Relaxed structures from a DFT study of these cases:
- an O vacancy near the interface of amorphous HfO2 on amorphous InGaZn4O7
- an O vacancy with added H near the interface of amorphous HfO2 on amorphous InGaZn4O7

They can include metastable forms and reference structures, such as a clean host or a free molecule. Learned potentials proposed many of the starting structures, and made any amorphous part.

A periodic cell (Ga11HHf40In11O156Zn44, charge +2, net moment 1 μB), relaxed in r2SCAN:
263
Lattice="11 0 0 0 11 0 0 0 26.5684" pbc="T T T"
O 4.42 8.673 0.07
O 2.997 6.491 0.604
O 10.976 7.175 0.575
In 1.487 2.59 0.868
O 6.792 8.998 0.873
O 9.709 9.534 0.899
Zn 0.108 10.86 1.026
Zn 7.338 7.135 1.11
O 1.899 10.04 1.131
O 6.175 5.582 1.313
Zn 2.871 8.409 1.355
O 5.212 0.013 1.514
Zn 5.887 1.846 1.47
O 1.336 4.547 1.477
In 7.971 10.539 1.609
Zn 4.389 5.943 1.937
Zn 3.329 0.083 2.033
O 10.834 1.616 1.998
Zn 10.131 7.92 2.201
O 7.749 1.467 2.326
O 2.608 1.844 2.461
Zn 5.543 9.144 2.451
O 5.307 3.313 2.561
O 8.859 4.129 2.641
Zn 6.885 4.367 2.69
Ga 9.265 2.371 2.768
O 8.384 7.253 2.79
O 4.233 7.805 2.757
Zn 1.429 5.164 3.263
O 3.41 5.428 3.607
O 7.024 9.934 3.565
Zn 0.948 1.803 3.693
O 0.041 6.446 3.658
In 3.683 3.203 3.764
O 10.257 9.119 3.899
O 3.927 10.509 3.885
In 8.988 5.678 4.113
Zn 5.712 0.187 4.33
O 1.665 3.486 4.43
Ga 3.669 7.098 4.449
O 9.903 1.817 4.49
O 2.157 8.272 4.494
Zn 8.158 8.649 4.471
O 7.044 4.808 4.625
Zn 10.089 10.885 4.676
Ga 0.375 7.879 4.766
O 1.22 0.234 5.012
O 4.97 1.992 5.004
Ga 2.691 9.975 5.071
Zn 6.318 3.281 5.449
O 8.197 7.131 5.675
O 5.017 7.315 5.651
O 9.947 4.855 5.847
Zn 0.926 4.575 5.929
O 8.829 10.283 6.041
Zn 9.467 2.968 6.086
Zn 6.461 6.055 6.086
O 5.928 10.76 6.33
O 2.204 5.919 6.415
Ga 1.119 1.255 6.581
O 0.008 7.828 6.554
Zn 4.614 1.225 6.746
O 7.69 2.293 6.722
Zn 5.315 8.903 6.705
O 3.27 9.43 6.76
Ga 7.612 0.374 6.876
O 0.354 2.865 6.916
O 5.303 4.398 6.894
O 2.786 1.042 7.332
In 9.397 6.446 7.297
Zn 10.096 9.432 7.302
Zn 3.628 5.135 7.449
O 0.083 0.122 7.636
Zn 1.823 7.418 7.621
O 7.601 5.362 7.981
O 6.308 8.187 8.303
Ga 2.593 10.315 8.297
In 6.558 3.474 8.381
O 5.144 1.886 8.539
O 7.619 0.084 8.688
Zn 0.614 3.771 8.683
O 10.686 5.483 8.694
O 9.37 8.271 8.747
O 1.451 8.922 8.823
O 2.563 3.972 8.935
O 3.481 6.718 8.865
Zn 3.267 2.195 9.217
Zn 4.585 8.216 9.348
Ga 0.157 0.773 9.353
O 4.16 10.115 9.428
Zn 5.751 0.359 9.55
In 6.64 6.27 9.577
O 1.97 0.644 9.723
O 10.621 2.453 9.754
In 7.661 9.171 9.762
O 5.321 4.673 10.173
Zn 8.335 1.162 10.332
In 10.882 8.82 10.282
O 7.357 2.861 10.354
In 3.277 5.352 10.447
Ga 10.204 5.798 10.403
O 9.977 10.817 10.369
O 5.985 7.828 10.82
O 8.358 5.97 10.865
O 6.924 10.886 11.091
O 3.99 1.798 11.191
O 0.39 6.977 11.168
In 3.186 10.724 11.258
Zn 5.565 3.064 11.378
Zn 8.368 4.064 11.474
O 8.867 8.738 11.513
O 10.341 4.366 11.637
Zn 10.849 2.452 11.665
O 1.388 9.679 11.738
O 2.256 4.44 12.07
O 3.57 6.774 12.163
Zn 1.926 7.914 12.288
Zn 9.276 10.487 12.278
Zn 2.691 2.587 12.375
O 4.559 9.575 12.38
O 9.165 1.492 12.502
Zn 8.195 7.214 12.5
Ga 5.085 7.795 12.478
Zn 6.307 10.607 12.862
O 1.022 1.66 12.99
Zn 0.162 5.467 13.004
O 5.695 3.5 13.318
H 7.152 3.609 13.466
O 8.131 3.929 13.467
O 6.424 6.928 13.451
Zn 2.871 5.412 13.587
Zn 0.999 10.685 13.586
O 9.535 6.548 13.832
O 1.287 6.871 13.839
O 5.062 0.675 13.921
O 10.191 9.904 13.928
Ga 9.247 2.532 14.029
O 2.296 9.36 14.234
Zn 5.925 5.209 14.322
O 7.244 9.586 14.258
Zn 4.106 10.069 14.338
O 2.956 2.864 14.361
Zn 10.675 8.041 14.401
O 10.648 3.897 14.48
O 4.566 8.177 14.797
Hf 4.785 2.375 14.9
Hf 1.084 2.421 15.087
Hf 9.2 5.259 15.404
O 3.037 5.789 15.44
Hf 8.819 10.323 15.446
O 1.391 0.536 15.512
O 9.864 1.565 15.452
Hf 2.558 7.791 15.452
Hf 6.548 7.954 15.531
O 7.31 5.957 15.636
O 5.143 4.208 15.925
O 8.551 8.381 16.118
O 8.183 3.69 16.168
O 0.657 8.087 16.177
O 7.577 0.688 16.332
O 4.79 1.399 16.595
O 1.774 3.354 16.729
O 10.248 10.067 16.81
O 5.903 9.339 16.93
O 9.835 6.058 17.056
O 5.503 6.789 17.07
O 2.933 9.051 17.08
Hf 3.324 4.777 17.189
Hf 1.315 10.379 17.167
Hf 8.764 2.104 17.392
Hf 6.639 4.862 17.441
Hf 10.158 8.041 17.574
Hf 5.949 0.293 17.698
O 10.235 3.594 18.135
O 1.996 0.87 18.201
O 2.985 6.46 18.221
Hf 4.547 8.157 18.154
O 10.323 1.101 18.346
O 7.35 3.151 18.432
O 4.896 4.385 18.442
Hf 0.923 2.475 18.605
O 7.715 0.634 18.833
O 7.734 6.02 18.753
O 0.419 9.376 18.833
O 8.76 8.814 18.899
O 4.799 10.093 18.97
O 2.352 4.013 19.123
Hf 9.581 5.21 19.242
O 0.176 6.748 19.153
O 5.271 1.672 19.34
Hf 9.445 10.701 19.64
O 5.626 7.598 19.809
Hf 4.25 3.386 20.11
Hf 1.796 5.814 20.114
Hf 7.691 7.801 20.284
Hf 7.256 2.182 20.412
O 8.68 3.817 20.519
Hf 4.461 0.153 20.61
O 0.698 2.173 20.578
O 2.747 7.672 20.641
Hf 1.212 9.034 20.629
O 2.486 10.544 20.667
O 9.044 1.279 20.842
O 10.988 4.774 20.773
O 9.017 6.541 20.954
O 5.929 3.625 21.125
O 10.924 10.553 21.131
O 3.423 1.862 21.217
O 3.532 5.063 21.195
O 8.414 9.645 21.269
O 6.292 0.612 21.43
Hf 10.063 2.867 21.637
Hf 4.729 7.518 21.69
O 4.777 9.581 21.894
Hf 1.656 0.949 21.954
O 6.764 8.09 22.141
O 10.986 8.076 22.082
O 1.417 6.01 22.321
Hf 10.2 6.012 22.525
O 5.753 6.011 22.617
O 7.814 2.634 22.674
Hf 6.682 10.125 22.728
O 1.716 3.209 22.929
Hf 9.975 9.989 22.936
O 10.862 1.262 23.009
Hf 6.556 4.209 23.025
O 1.614 9.766 23.01
Hf 2.91 4.683 23.131
O 10.314 4.063 23.263
O 8.278 5.591 23.433
O 3.603 7.437 23.368
Hf 1.561 7.755 23.516
O 8.347 0.005 23.568
O 4.627 3.585 23.643
O 8.874 8.382 23.806
O 2.438 1.003 23.856
Hf 7.146 7.186 24.112
O 5.762 0.676 24.221
O 10.95 6.792 24.493
O 6.111 8.98 24.482
Hf 0.521 2.54 24.57
Hf 7.752 1.595 24.686
O 2.443 5.763 24.794
O 10.816 9.772 24.82
Hf 4.1 1.967 24.877
O 7.225 3.679 24.994
Zn 9.153 4.241 24.966
O 9.544 2.183 25.148
Hf 1.899 10.477 25.145
O 5.648 6.163 25.223
O 2.147 8.437 25.326
Hf 3.955 7.196 25.445
O 2.421 3.015 25.583
Hf 9.864 8.179 25.694
O 3.728 0.132 25.821
O 10.991 4.185 25.783
O 8.217 7.052 25.914
O 0.828 0.988 26.059
Hf 5.607 10.251 26.055
O 7.338 0.423 26.307
Zn 5.949 4.459 26.286
O 5.181 2.651 26.379
Hf 1.124 5.717 26.416

A periodic cell (Ga11HHf40In11O156Zn44, charge +2, net moment 1 μB), relaxed in r2SCAN:
263
Lattice="11 0 0 0 11 0 0 0 26.5684" pbc="T T T"
O 4.421 8.682 0.06
O 3.002 6.495 0.594
O 10.973 7.183 0.573
In 1.481 2.601 0.878
O 6.79 9.007 0.868
O 9.707 9.543 0.897
Zn 0.103 10.87 1.034
Zn 7.337 7.143 1.11
O 1.904 10.053 1.103
O 6.172 5.591 1.308
Zn 2.876 8.419 1.349
O 5.209 0.021 1.51
Zn 5.88 1.855 1.473
O 1.331 4.56 1.482
In 7.968 10.546 1.611
Zn 4.384 5.943 1.937
Zn 3.326 0.092 2.037
O 10.83 1.622 2.006
Zn 10.128 7.923 2.206
O 7.744 1.474 2.324
Zn 5.543 9.148 2.45
O 2.6 1.849 2.47
O 5.292 3.326 2.552
O 8.852 4.134 2.641
Zn 6.877 4.373 2.69
Ga 9.259 2.377 2.776
O 8.38 7.257 2.789
O 4.227 7.812 2.752
Zn 1.421 5.169 3.276
O 3.405 5.436 3.608
O 7.021 9.937 3.564
Zn 0.942 1.808 3.709
O 0.035 6.454 3.658
In 3.679 3.209 3.774
O 10.257 9.125 3.897
O 3.917 10.514 3.885
In 8.982 5.681 4.117
Zn 5.706 0.184 4.335
O 1.66 3.494 4.439
Ga 3.665 7.107 4.449
O 9.897 1.822 4.496
O 2.153 8.28 4.497
Zn 8.156 8.658 4.482
O 7.037 4.806 4.625
Zn 10.086 10.888 4.684
Ga 0.371 7.884 4.772
O 1.21 0.238 5.031
O 4.967 1.992 5.004
Ga 2.687 9.982 5.08
Zn 6.318 3.279 5.453
O 5.018 7.319 5.646
O 8.194 7.132 5.676
O 9.941 4.856 5.848
Zn 0.92 4.573 5.95
O 8.826 10.277 6.043
Zn 9.463 2.97 6.099
Zn 6.457 6.054 6.088
O 5.926 10.756 6.33
O 2.194 5.924 6.42
Ga 1.104 1.255 6.605
O 10.998 7.832 6.557
Zn 4.606 1.22 6.746
O 7.686 2.287 6.727
Zn 5.312 8.899 6.715
O 3.28 9.439 6.763
Ga 7.609 0.368 6.881
O 0.346 2.871 6.937
O 5.294 4.396 6.892
O 2.778 1.038 7.338
In 9.395 6.448 7.302
Zn 10.098 9.438 7.319
Zn 3.618 5.132 7.446
Zn 1.799 7.405 7.645
O 0.048 0.146 7.664
O 7.599 5.356 7.969
O 6.303 8.177 8.313
Ga 2.597 10.31 8.306
In 6.546 3.472 8.38
O 5.141 1.875 8.538
O 7.612 0.065 8.693
Zn 0.6 3.76 8.722
O 10.703 5.492 8.689
O 9.369 8.283 8.762
O 1.43 8.937 8.813
O 2.56 3.963 8.932
O 3.472 6.715 8.87
Zn 3.268 2.19 9.223
Ga 0.162 0.784 9.386
Zn 4.585 8.202 9.363
O 4.162 10.102 9.436
Zn 5.746 0.355 9.559
In 6.653 6.266 9.574
O 1.977 0.64 9.732
O 10.607 2.45 9.805
In 7.653 9.159 9.783
O 5.337 4.661 10.163
Zn 8.328 1.147 10.308
O 7.367 2.846 10.339
In 10.877 8.845 10.303
In 3.288 5.336 10.442
Ga 10.241 5.818 10.406
O 9.975 10.849 10.424
O 8.386 5.987 10.839
O 5.997 7.813 10.835
O 0.418 7.006 11.147
O 6.917 10.887 11.108
O 4.004 1.787 11.195
In 3.201 10.718 11.267
Zn 5.58 3.056 11.381
Zn 8.405 4.064 11.414
O 8.864 8.747 11.532
O 10.377 4.369 11.61
Zn 10.751 2.414 11.749
O 1.415 9.669 11.739
O 2.273 4.413 12.052
O 3.595 6.746 12.16
Zn 1.943 7.891 12.288
Zn 9.232 10.508 12.315
Zn 2.678 2.56 12.37
O 4.559 9.55 12.398
Zn 8.213 7.193 12.495
Ga 5.098 7.773 12.495
O 9.109 1.492 12.662
Zn 6.29 10.601 12.885
O 1.03 1.616 12.989
Zn 0.199 5.372 13.032
O 5.683 3.49 13.323
H 7.206 3.687 13.4
O 8.156 4.024 13.36
O 6.441 6.911 13.483
Zn 2.897 5.378 13.569
Zn 1.014 10.646 13.589
O 9.539 6.526 13.84
O 1.306 6.805 13.811
O 5.019 0.64 13.946
O 10.217 9.844 13.908
Ga 9.138 2.562 14.207
O 2.266 9.267 14.233
Zn 5.926 5.176 14.335
O 7.255 9.562 14.26
O 2.951 2.856 14.358
Zn 10.723 7.993 14.362
Zn 4.066 10.025 14.353
O 10.689 3.893 14.469
O 4.56 8.144 14.82
Hf 4.781 2.373 14.882
Hf 1.063 2.355 15.074
Hf 9.2 5.233 15.371
O 3.047 5.747 15.422
Hf 8.867 10.268 15.429
O 1.509 0.483 15.518
O 10.018 1.475 15.472
Hf 2.533 7.73 15.481
Hf 6.552 7.939 15.525
O 7.294 5.86 15.686
O 8.354 3.422 15.825
O 5.126 4.199 15.965
O 8.539 8.342 16.131
O 0.626 7.885 16.171
O 7.643 0.638 16.315
O 4.84 1.42 16.598
O 1.754 3.32 16.727
O 10.318 9.972 16.763
O 5.887 9.354 16.906
O 9.723 5.98 17.096
O 5.511 6.831 17.092
O 2.895 9.054 17.086
Hf 3.286 4.739 17.163
Hf 1.327 10.417 17.215
Hf 8.835 2.07 17.357
Hf 6.547 4.971 17.52
Hf 10.163 7.993 17.575
Hf 5.989 0.302 17.666
O 10.229 3.545 18.142
Hf 4.532 8.211 18.144
O 2.056 0.889 18.238
O 2.947 6.448 18.159
O 10.392 1.022 18.306
O 7.433 3.263 18.288
O 4.856 4.442 18.477
Hf 0.941 2.473 18.607
O 7.749 0.703 18.804
O 7.687 6.082 18.825
O 8.752 8.835 18.888
O 0.42 9.345 18.857
O 4.812 10.134 18.947
O 2.341 4.009 19.124
O 0.149 6.705 19.114
Hf 9.542 5.19 19.233
O 5.309 1.718 19.332
Hf 9.46 10.694 19.652
O 5.607 7.641 19.799
Hf 4.245 3.403 20.129
Hf 1.783 5.819 20.081
Hf 7.689 7.808 20.272
Hf 7.263 2.201 20.39
O 8.661 3.817 20.513
Hf 4.479 0.181 20.596
O 0.704 2.177 20.583
O 2.751 7.676 20.596
Hf 1.234 9.056 20.65
O 2.505 10.564 20.668
O 9.053 1.296 20.82
O 10.972 4.77 20.758
O 9.03 6.556 20.946
O 5.941 3.652 21.108
O 10.934 10.574 21.133
O 3.439 1.874 21.229
O 3.521 5.076 21.185
O 8.429 9.662 21.272
O 6.316 0.627 21.41
Hf 10.068 2.876 21.635
Hf 4.728 7.54 21.68
O 4.783 9.609 21.88
Hf 1.663 0.96 21.962
O 6.764 8.108 22.131
O 10.985 8.095 22.084
O 1.408 6.029 22.302
Hf 10.201 6.023 22.514
O 5.748 6.028 22.597
O 7.807 2.644 22.664
Hf 6.687 10.142 22.724
O 1.719 3.224 22.931
Hf 9.975 10.004 22.936
O 10.861 1.279 23.004
Hf 6.558 4.227 23.017
O 1.628 9.775 23.002
Hf 2.905 4.706 23.122
O 10.31 4.076 23.257
O 8.272 5.607 23.419
O 3.593 7.45 23.354
Hf 1.55 7.765 23.524
O 8.35 0.025 23.564
O 4.624 3.603 23.634
O 8.867 8.404 23.808
O 2.419 1.021 23.872
Hf 7.146 7.202 24.105
O 5.764 0.689 24.207
O 10.939 6.801 24.49
O 6.107 8.993 24.472
Hf 0.525 2.546 24.574
Hf 7.748 1.61 24.685
O 2.431 5.781 24.784
O 10.825 9.775 24.814
Hf 4.098 1.986 24.874
O 7.231 3.697 24.985
Zn 9.159 4.253 24.961
O 9.544 2.194 25.141
O 5.646 6.171 25.207
Hf 1.903 10.487 25.166
O 2.146 8.444 25.328
Hf 3.954 7.206 25.437
O 2.425 3.026 25.597
Hf 9.859 8.19 25.695
O 3.736 0.147 25.813
O 10.995 4.194 25.779
O 8.213 7.061 25.908
O 0.822 1 26.065
Hf 5.61 10.261 26.051
O 7.339 0.431 26.301
Zn 5.955 4.472 26.281
O 5.196 2.658 26.368
Hf 1.124 5.726 26.42

A periodic cell (Ga11HHf40In11O156Zn44, charge +1), relaxed in r2SCAN:
263
Lattice="11 0 0 0 11 0 0 0 26.5684" pbc="T T T"
O 4.398 8.6 0.106
O 2.955 6.45 0.64
O 10.958 7.116 0.569
In 1.492 2.539 0.829
O 6.761 8.953 0.936
O 9.705 9.488 0.919
Zn 0.112 10.81 1.043
Zn 7.33 7.097 1.121
O 6.167 5.54 1.323
O 1.879 9.981 1.251
Zn 2.857 8.358 1.419
Zn 5.902 1.787 1.454
O 1.286 4.486 1.455
O 5.192 10.967 1.528
In 7.969 10.496 1.619
O 10.85 1.581 2.012
Zn 4.413 5.995 1.97
Zn 3.321 0.049 2.069
Zn 10.143 7.909 2.192
O 7.788 1.433 2.321
O 2.627 1.839 2.441
Zn 5.51 9.123 2.525
O 5.392 3.231 2.601
O 8.892 4.12 2.655
Zn 6.917 4.353 2.696
Ga 9.288 2.357 2.769
O 8.401 7.24 2.792
O 4.195 7.786 2.852
Zn 1.45 5.165 3.207
O 3.43 5.39 3.587
O 0.085 6.49 3.649
O 7.014 9.94 3.599
Zn 0.972 1.81 3.684
In 3.716 3.19 3.736
O 10.22 9.164 3.929
O 3.95 10.559 3.948
In 9.03 5.688 4.116
Zn 5.739 0.207 4.397
O 1.694 3.493 4.411
Zn 8.169 8.659 4.449
O 9.923 1.866 4.513
O 2.148 8.341 4.513
O 7.09 4.846 4.624
Ga 3.567 7.013 4.594
Zn 10.078 10.935 4.721
Ga 0.373 7.939 4.765
O 1.238 0.281 5.045
O 5.001 2.028 5.036
Ga 2.703 10.014 5.113
Zn 6.349 3.327 5.454
O 8.251 7.177 5.666
O 5.018 7.354 5.677
Zn 1.016 4.662 5.875
O 10.023 4.934 5.858
Zn 9.521 3.043 6.106
Zn 6.5 6.122 6.068
O 8.841 10.391 6.122
O 2.35 6.07 6.18
O 5.95 10.817 6.406
Ga 1.158 1.338 6.591
O 0.073 7.92 6.575
Zn 4.658 1.306 6.789
O 7.728 2.388 6.762
O 5.328 4.464 6.839
Zn 5.291 8.936 6.765
O 3.23 9.455 6.83
O 0.437 2.976 6.902
Ga 7.626 0.472 6.966
O 2.824 1.103 7.349
In 9.442 6.548 7.31
Zn 10.152 9.544 7.336
Zn 3.701 5.301 7.402
Zn 1.957 7.646 7.521
O 0.086 0.271 7.661
O 7.62 5.495 7.947
O 6.265 8.304 8.349
In 6.545 3.646 8.406
Ga 2.623 10.435 8.391
O 5.169 2.014 8.558
Zn 0.644 3.905 8.668
O 10.697 5.592 8.715
O 3.453 6.865 8.699
O 9.336 8.393 8.729
O 7.606 0.251 8.8
O 2.597 4.123 8.867
O 1.438 9.076 8.851
Zn 3.267 2.337 9.2
Ga 0.192 0.938 9.38
Zn 4.543 8.28 9.544
O 4.168 10.218 9.527
In 6.732 6.474 9.556
Zn 5.713 0.52 9.651
O 2.006 0.781 9.764
O 10.675 2.622 9.758
In 7.651 9.351 9.812
O 5.333 4.903 9.932
In 10.859 8.966 10.255
O 7.318 3.125 10.43
In 3.3 5.536 10.369
Ga 10.266 5.915 10.447
O 10.05 10.933 10.359
Zn 8.192 1.359 10.497
O 6.192 8.064 10.849
O 8.418 6.113 10.857
O 3.969 2.022 11.145
O 0.45 7.161 11.081
O 6.806 0.094 11.232
Zn 5.497 3.383 11.336
In 3.28 10.934 11.381
O 3.73 7.301 11.52
O 8.932 8.922 11.483
Zn 8.401 4.269 11.632
Zn 10.729 2.622 11.695
O 10.429 4.555 11.707
O 1.534 9.872 11.896
O 2.343 4.712 12.051
Zn 2.027 8.004 12.054
Zn 9.386 10.663 12.249
O 9.098 1.636 12.33
Zn 2.595 2.748 12.293
Zn 8.296 7.414 12.484
Ga 5.183 8.007 12.473
O 4.587 9.772 12.564
O 5.143 4.347 12.943
O 0.912 1.775 12.96
Zn 0.65 5.458 12.995
Zn 6.177 10.985 13.091
O 6.551 7.113 13.373
O 8.228 4.125 13.569
Zn 1.069 10.795 13.641
O 1.478 7.124 13.677
Zn 3.509 4.864 13.779
O 4.564 0.989 13.902
Zn 6.514 5.126 13.903
O 9.504 6.749 13.88
O 10.212 9.991 13.873
Ga 8.427 2.315 13.973
H 7.097 1.49 14.136
O 2.67 3.118 14.207
Zn 10.818 8.105 14.289
O 7.112 9.676 14.354
O 10.98 4.441 14.621
Zn 4.112 10.126 14.595
O 4.555 8.143 14.696
O 2.192 9.601 14.788
Hf 0.791 2.633 14.953
O 9.785 1.822 15.244
Hf 9.269 5.322 15.309
Hf 2.603 7.621 15.371
Hf 8.814 10.22 15.426
O 1.738 0.897 15.475
Hf 3.791 1.922 15.471
O 3.045 5.662 15.481
Hf 6.528 7.862 15.48
O 7.226 5.907 15.576
O 0.699 7.785 16.109
O 8.556 8.365 16.122
O 4.782 3.522 16.166
O 8.182 3.77 16.213
O 4.491 0.33 16.466
O 7.686 0.511 16.516
O 10.499 10.019 16.538
O 1.907 3.188 16.697
Hf 1.535 10.243 16.853
O 5.312 6.482 16.998
O 9.783 6.037 17.114
O 2.999 8.736 17.123
O 6.006 8.998 17.088
Hf 3.336 4.661 17.248
Hf 8.773 2.135 17.285
Hf 6.604 4.728 17.399
Hf 10.265 7.994 17.507
Hf 5.948 10.951 17.756
O 10.304 3.532 18.048
O 1.967 0.711 18.1
Hf 4.513 7.866 18.21
O 10.191 1.027 18.31
O 7.281 2.896 18.369
O 2.992 6.3 18.441
Hf 0.924 2.3 18.55
O 4.913 4.311 18.553
O 0.581 9.287 18.605
O 7.682 5.785 18.698
O 8.871 8.69 18.924
O 7.553 0.316 19.049
O 4.797 9.829 19.04
O 2.33 3.84 19.135
O 5.149 1.482 19.249
Hf 9.593 5.142 19.175
O 0.222 6.737 19.221
Hf 9.382 10.639 19.625
O 5.668 7.397 19.862
Hf 4.225 3.233 20.113
Hf 1.814 5.672 20.153
Hf 7.701 7.745 20.311
Hf 7.238 2.02 20.374
O 8.692 3.65 20.391
Hf 1.143 8.848 20.439
O 0.66 2.007 20.526
Hf 4.409 10.994 20.601
O 10.962 4.676 20.748
O 2.446 10.352 20.653
O 2.717 7.554 20.762
O 9.018 1.152 20.888
O 8.971 6.41 20.926
O 5.916 3.448 21.125
O 10.904 10.366 21.058
O 3.374 1.694 21.212
O 3.507 4.896 21.242
O 8.374 9.538 21.291
O 6.206 0.535 21.47
Hf 10.051 2.775 21.592
Hf 4.729 7.4 21.715
Hf 1.618 0.778 21.919
O 4.76 9.457 21.923
O 10.984 7.95 22.038
O 6.756 7.988 22.176
O 1.397 5.871 22.359
Hf 10.189 5.926 22.51
O 7.846 2.554 22.675
O 5.751 5.896 22.654
Hf 6.655 10.038 22.738
O 1.659 3.088 22.883
Hf 9.976 9.879 22.91
O 10.836 1.13 22.982
Hf 6.531 4.08 23.01
O 1.511 9.714 23.057
O 10.293 3.963 23.229
Hf 2.868 4.533 23.169
O 3.617 7.364 23.403
O 8.278 5.495 23.458
Hf 1.582 7.673 23.453
O 4.611 3.458 23.63
O 8.334 10.895 23.573
O 2.433 0.907 23.828
O 8.895 8.258 23.782
Hf 7.133 7.09 24.125
O 5.749 0.596 24.248
Hf 0.493 2.446 24.532
O 10.972 6.73 24.486
O 6.126 8.908 24.516
Hf 7.755 1.495 24.672
O 2.457 5.671 24.818
O 10.751 9.741 24.848
Hf 4.088 1.854 24.876
Zn 9.128 4.151 24.928
O 7.181 3.573 24.993
O 9.533 2.102 25.149
Hf 1.852 10.398 25.105
O 5.627 6.104 25.259
O 2.119 8.367 25.297
O 2.396 2.948 25.513
Hf 3.925 7.127 25.474
O 10.981 4.116 25.743
Hf 9.867 8.11 25.675
O 3.693 0.031 25.822
O 8.199 7.017 25.93
O 0.826 0.924 26.064
Hf 5.583 10.169 26.084
O 7.312 0.368 26.326
Zn 5.911 4.389 26.292
O 5.104 2.6 26.406
Hf 1.096 5.661 26.388
